Relaxed crystal structures

RbFe2OCl5 (P-1), relaxed in r2SCAN+U:
{"group": "P-1", "cell": {"a": 8.009, "b": 8.593, "c": 8.417, "alpha": 96.62, "beta": 104.86, "gamma": 107.41}, "sites": [["Rb", "2i", 0.2564, 0.6623, 0.8371], ["Fe", "2i", 0.0739, 0.1097, 0.9037], ["Fe", "2i", 0.2784, 0.2778, 0.3106], ["O", "2i", 0.102, 0.1083, 0.1364], ["Cl", "2i", 0.3132, 0.0885, 0.834], ["Cl", "2i", 0.9329, 0.283, 0.8222], ["Cl", "2i", 0.3839, 0.4674, 0.1674], ["Cl", "2i", 0.1267, 0.3542, 0.4714], ["Cl", "2i", 0.5012, 0.1935, 0.4298]]}

Rb2Fe2OCl6 (R-3m), relaxed in r2SCAN+U:
{"group": "R-3m", "cell": {"a": 7.162, "c": 26.095}, "sites": [["O", "3a", 0, 0, 0], ["Fe", "6c", 0, 0, 0.0677], ["Rb", "6c", 0, 0, 0.2138], ["Cl", "18h", 0.1647, 0.8353, 0.1026]]}

RbFe2OCl5 (P-1), relaxed in r2SCAN+U:
{"group": "P-1", "cell": {"a": 8.393, "b": 10.043, "c": 7.424, "alpha": 64.52, "beta": 71.46, "gamma": 103.38}, "sites": [["Rb", "2i", 0.6952, 0.3087, 0.9357], ["Fe", "2i", 0.1535, 0.1227, 0.7733], ["Fe", "2i", 0.1259, 0.2294, 0.1564], ["O", "2i", 0.0478, 0.0844, 0.0792], ["Cl", "2i", 0.111, 0.3467, 0.6059], ["Cl", "2i", 0.4203, 0.1102, 0.7514], ["Cl", "2i", 0.9099, 0.3073, 0.2629], ["Cl", "2i", 0.2404, 0.1217, 0.3964], ["Cl", "2i", 0.3771, 0.4491, 0.8571]]}

FeCl3 (R-3c), relaxed in r2SCANh:
{"group": "R-3c", "cell": {"a": 6.038, "c": 16.328}, "sites": [["Fe", "6b", 0, 0, 0], ["Cl", "18e", 0.6466, 0, 0.25]]}

Fe2OCl4 (P-1), relaxed in r2SCAN+U:
{"group": "P-1", "cell": {"a": 5.85, "b": 6.558, "c": 6.417, "alpha": 79.84, "beta": 65.39, "gamma": 55.54}, "sites": [["O", "1a", 0, 0, 0], ["Fe", "2i", 0.3656, 0.8177, -0.0012], ["Cl", "2i", 0.4335, 0.952, 0.2673], ["Cl", "2i", 0.7021, 0.4772, 0.7319]]}

Fe2OCl4 (P-1), relaxed in r2SCANh:
{"group": "P-1", "cell": {"a": 5.821, "b": 6.541, "c": 6.406, "alpha": 80.11, "beta": 65.79, "gamma": 55.43}, "sites": [["O", "1a", 0, 0, 0], ["Fe", "2i", 0.365, 0.8173, -0.0006], ["Cl", "2i", 0.4372, 0.9493, 0.2646], ["Cl", "2i", 0.7035, 0.4781, 0.734]]}
